Relaxed structures: P-3m1 Nd2O3(01-11) on P63/mmc MoSe2(0001)

3 cells of Nd2O3(01-11) on 8 of MoSe2(0001), with [10-1-1] along [5-4-10]; the film is strained by −0.5% and −3.3% in the plane and +2.4% along its normal. The learned potential PET-MAD placed the film on the substrate, for up to three pairs of terminations. DFT then relaxed up to 6 Å on each side of the interface, with the rest of the substrate held and the rest of the film rigid, and the same atoms of each slab alone.

The interface (32 Mo, 42 Nd, 63 O and 64 Se atoms), relaxed in r2SCAN+rVV10:
201
Lattice="-1.655 8.5995 0 -8.2749 -2.8665 0 0 0 60.48" pbc="T T F"
Se -6.615 -1.911 7.377
Se -8.27 0.955 7.377
Se -4.96 0.955 7.377
Se -1.65 0.955 7.377
Se -6.615 3.822 7.377
Se -3.305 3.822 7.377
Se -4.96 6.688 7.377
Se -1.65 6.688 7.377
Mo -8.272 -0.956 9.032
Mo -4.962 -0.956 9.032
Mo -6.617 1.91 9.032
Mo -3.307 1.91 9.032
Mo -8.272 4.777 9.032
Mo -4.962 4.777 9.032
Mo -1.652 4.777 9.032
Mo -3.307 7.643 9.032
Se -6.617 -1.912 10.681
Se -8.273 0.954 10.681
Se -4.963 0.954 10.681
Se -1.653 0.954 10.681
Se -6.617 3.821 10.681
Se -3.308 3.821 10.681
Se -4.963 6.687 10.681
Se -1.653 6.687 10.681
Se -8.275 -0.956 13.966
Se -4.965 -0.956 13.966
Se -6.62 1.911 13.966
Se -3.31 1.911 13.966
Se -8.275 4.777 13.966
Se -4.965 4.777 13.966
Se -1.655 4.778 13.966
Se -3.31 7.644 13.966
Mo -6.62 -1.911 15.625
Mo -8.275 0.956 15.625
Mo -4.965 0.956 15.625
Mo -1.655 0.956 15.625
Mo -6.62 3.822 15.625
Mo -3.31 3.822 15.625
Mo -4.965 6.689 15.625
Mo -1.655 6.689 15.625
Se -8.275 -0.956 17.284
Se -4.965 -0.956 17.284
Se -6.62 1.911 17.284
Se -3.31 1.911 17.284
Se -8.275 4.777 17.284
Se -4.965 4.777 17.284
Se -1.655 4.778 17.284
Se -3.31 7.644 17.284
Se -6.62 -1.911 20.529
Se -8.275 0.956 20.529
Se -4.965 0.956 20.529
Se -1.655 0.956 20.529
Se -6.62 3.822 20.529
Se -3.31 3.822 20.529
Se -4.965 6.689 20.529
Se -1.655 6.689 20.529
Mo -8.275 -0.956 22.188
Mo -4.965 -0.956 22.188
Mo -6.62 1.911 22.188
Mo -3.31 1.911 22.188
Mo -8.275 4.777 22.188
Mo -4.965 4.777 22.188
Mo -1.655 4.778 22.188
Mo -3.31 7.644 22.188
Se -6.62 -1.911 23.847
Se -8.275 0.956 23.847
Se -4.965 0.956 23.847
Se -1.655 0.956 23.847
Se -6.62 3.822 23.847
Se -3.31 3.822 23.847
Se -4.965 6.689 23.847
Se -1.655 6.689 23.847
Se -8.275 -0.967 27.083
Se -4.958 -0.957 27.096
Se -6.62 1.914 27.094
Se -3.305 1.919 27.1
Se -8.277 4.763 27.1
Se -4.966 4.778 27.112
Se -1.659 4.775 27.109
Se -3.312 7.635 27.112
Mo -6.618 -1.921 28.742
Mo -8.267 0.942 28.744
Mo -4.963 0.962 28.744
Mo -1.657 0.953 28.753
Mo -6.625 3.82 28.763
Mo -3.313 3.82 28.772
Mo -4.972 6.688 28.769
Mo -1.653 6.686 28.768
Se -8.265 -0.971 30.376
Se -4.979 -0.937 30.404
Se -6.617 1.898 30.416
Se -3.312 1.908 30.424
Se -8.277 4.775 30.426
Se -4.973 4.773 30.417
Se -1.639 4.766 30.412
Se -3.309 7.646 30.434
O -6.796 6.074 33.046
O -8.457 -0.587 33.128
O -3.488 4.169 33.072
Nd -4.581 6.1 33.732
Nd -6.226 -0.593 33.752
Nd -1.286 4.198 33.764
O -3.661 0.063 34.103
O -6.962 1.985 34.123
O -1.995 6.751 34.114
Nd -7.772 4.393 34.238
Nd -1.158 0.572 34.283
Nd -4.466 2.486 34.252
O -7.22 -2.316 34.948
O -5.576 4.388 34.942
O -2.282 2.466 34.966
O -5.969 -0.13 35.991
O -1.01 4.649 36.008
O -4.315 6.568 35.982
Nd -3.765 -0.121 36.677
Nd -7.074 1.789 36.678
Nd -2.107 6.565 36.679
O -1.224 0.45 36.841
O -4.546 2.363 36.854
O -7.845 4.27 36.854
Nd -6.969 -1.871 37.18
Nd -2.011 2.911 37.19
Nd -5.319 4.823 37.173
O -8.082 0.02 37.899
O -3.123 4.806 37.899
O -6.426 6.717 37.897
O -3.473 0.387 38.962
O -6.783 2.298 38.962
O -1.818 7.075 38.962
Nd -1.301 0.386 39.676
Nd -4.611 2.297 39.676
Nd -7.921 4.208 39.676
O -7.013 -1.95 39.906
O -2.048 2.828 39.906
O -5.358 4.739 39.906
Nd -4.45 -1.418 40.13
Nd -7.761 0.493 40.13
Nd -2.796 5.27 40.13
O -5.59 0.489 40.849
O -8.9 2.401 40.849
O -3.935 7.178 40.849
O -1.036 0.785 41.938
O -4.346 2.696 41.938
O -7.656 4.607 41.938
Nd -7.14 -2.083 42.652
Nd -2.175 2.695 42.652
Nd -5.485 4.606 42.652
O -4.576 -1.552 42.882
O -7.886 0.359 42.882
O -2.921 5.137 42.882
Nd -5.324 0.891 43.106
Nd -8.634 2.802 43.106
Nd -3.669 7.58 43.106
O -3.154 0.888 43.825
O -6.464 2.799 43.825
O -1.499 7.576 43.825
O -6.875 -1.684 44.913
O -1.91 3.094 44.913
O -5.22 5.005 44.913
Nd -8.013 0.226 45.627
Nd -3.048 5.004 45.627
Nd -6.358 6.915 45.627
O -5.45 0.757 45.858
O -8.76 2.668 45.858
O -3.795 7.446 45.858
Nd -2.888 1.289 46.082
Nd -6.198 3.2 46.082
Nd -9.508 5.111 46.082
O -0.717 1.286 46.801
O -4.027 3.197 46.801
O -7.337 5.108 46.801
O -4.395 -1.245 47.944
O -7.705 0.666 47.944
O -2.74 5.443 47.944
Nd -5.479 0.695 48.679
Nd -8.789 2.606 48.679
Nd -3.824 7.384 48.679
O -2.953 1.232 49.005
O -6.263 3.143 49.005
O -9.573 5.054 49.005
Nd -0.436 1.77 49.175
Nd -3.746 3.681 49.175
Nd -7.056 5.592 49.175
O -6.486 -1.058 49.919
O -1.521 3.72 49.919
O -4.831 5.631 49.919
O -5.229 1.116 50.963
O -8.539 3.027 50.963
O -3.575 7.805 50.963
Nd -3.02 1.119 51.716
Nd -6.33 3.03 51.716
Nd -9.64 4.941 51.716
O -0.521 1.627 51.883
O -3.832 3.538 51.883
O -7.141 5.449 51.883
Nd -6.225 -0.62 52.236
Nd -1.26 4.157 52.236
Nd -4.57 6.068 52.236
O -3.982 -0.548 52.911
O -7.292 1.363 52.911
O -2.327 6.14 52.911

The strained slab of P-3m1 Nd2O3(01-11) alone (42 Nd and 63 O atoms), relaxed in r2SCAN+rVV10:
105
Lattice="-1.655 8.5995 0 -8.2749 -2.8665 0 0 0 33.6" pbc="T T F"
O -8.468 -0.626 6.965
O -3.503 4.151 6.964
O -6.813 6.062 6.965
Nd -6.257 -0.619 7.652
Nd -1.292 4.159 7.652
Nd -4.602 6.07 7.652
O -3.659 0.058 7.994
O -6.969 1.969 7.994
O -2.004 6.746 7.995
Nd -1.161 0.564 8.168
Nd -4.471 2.475 8.166
Nd -7.781 4.386 8.167
O -7.24 -2.322 8.871
O -2.276 2.456 8.871
O -5.585 4.367 8.871
O -5.976 -0.134 9.896
O -1.011 4.643 9.896
O -4.321 6.554 9.896
Nd -3.768 -0.128 10.594
Nd -7.077 1.783 10.594
Nd -2.113 6.561 10.593
O -1.234 0.441 10.771
O -4.544 2.352 10.772
O -7.853 4.263 10.771
Nd -6.976 -1.873 11.099
Nd -2.012 2.904 11.099
Nd -5.321 4.815 11.099
O -8.086 0.022 11.814
O -3.121 4.8 11.814
O -6.431 6.711 11.814
O -3.479 0.376 12.885
O -6.789 2.287 12.885
O -1.824 7.065 12.885
Nd -1.308 0.375 13.599
Nd -4.617 2.286 13.599
Nd -7.927 4.197 13.599
O -7.019 -1.96 13.83
O -2.054 2.817 13.83
O -5.364 4.728 13.83
Nd -4.457 -1.428 14.053
Nd -7.767 0.483 14.053
Nd -2.802 5.26 14.053
O -5.596 0.479 14.772
O -8.906 2.39 14.772
O -3.942 7.168 14.772
O -1.042 0.774 15.861
O -4.353 2.685 15.861
O -7.662 4.596 15.861
Nd -7.146 -2.093 16.575
Nd -2.181 2.685 16.575
Nd -5.491 4.596 16.575
O -4.582 -1.562 16.806
O -7.892 0.349 16.806
O -2.927 5.126 16.806
Nd -5.33 0.881 17.029
Nd -8.64 2.792 17.029
Nd -3.675 7.569 17.029
O -3.16 0.877 17.748
O -6.47 2.788 17.748
O -1.505 7.566 17.748
O -6.881 -1.694 18.837
O -1.916 3.083 18.837
O -5.226 4.994 18.837
Nd -8.02 0.216 19.551
Nd -3.055 4.994 19.551
Nd -6.364 6.905 19.551
O -5.456 0.747 19.782
O -8.766 2.658 19.782
O -3.801 7.435 19.782
Nd -2.894 1.279 20.005
Nd -6.204 3.19 20.005
Nd -9.514 5.101 20.005
O -0.724 1.275 20.724
O -4.034 3.186 20.724
O -7.343 5.097 20.724
O -4.401 -1.255 21.867
O -7.711 0.656 21.867
O -2.746 5.433 21.867
Nd -5.485 0.685 22.602
Nd -8.795 2.596 22.602
Nd -3.83 7.373 22.602
O -2.959 1.222 22.929
O -6.269 3.133 22.929
O -9.579 5.044 22.929
Nd -0.442 1.76 23.098
Nd -3.752 3.671 23.098
Nd -7.062 5.582 23.098
O -6.492 -1.068 23.843
O -1.527 3.71 23.843
O -4.837 5.621 23.843
O -5.236 1.106 24.886
O -8.546 3.017 24.886
O -3.581 7.794 24.886
Nd -3.026 1.109 25.639
Nd -6.336 3.02 25.639
Nd -9.646 4.931 25.639
O -0.528 1.617 25.806
O -3.838 3.528 25.806
O -7.148 5.439 25.806
Nd -6.231 -0.631 26.16
Nd -1.266 4.147 26.16
Nd -4.576 6.058 26.16
O -3.989 -0.558 26.835
O -7.299 1.353 26.835
O -2.334 6.13 26.835
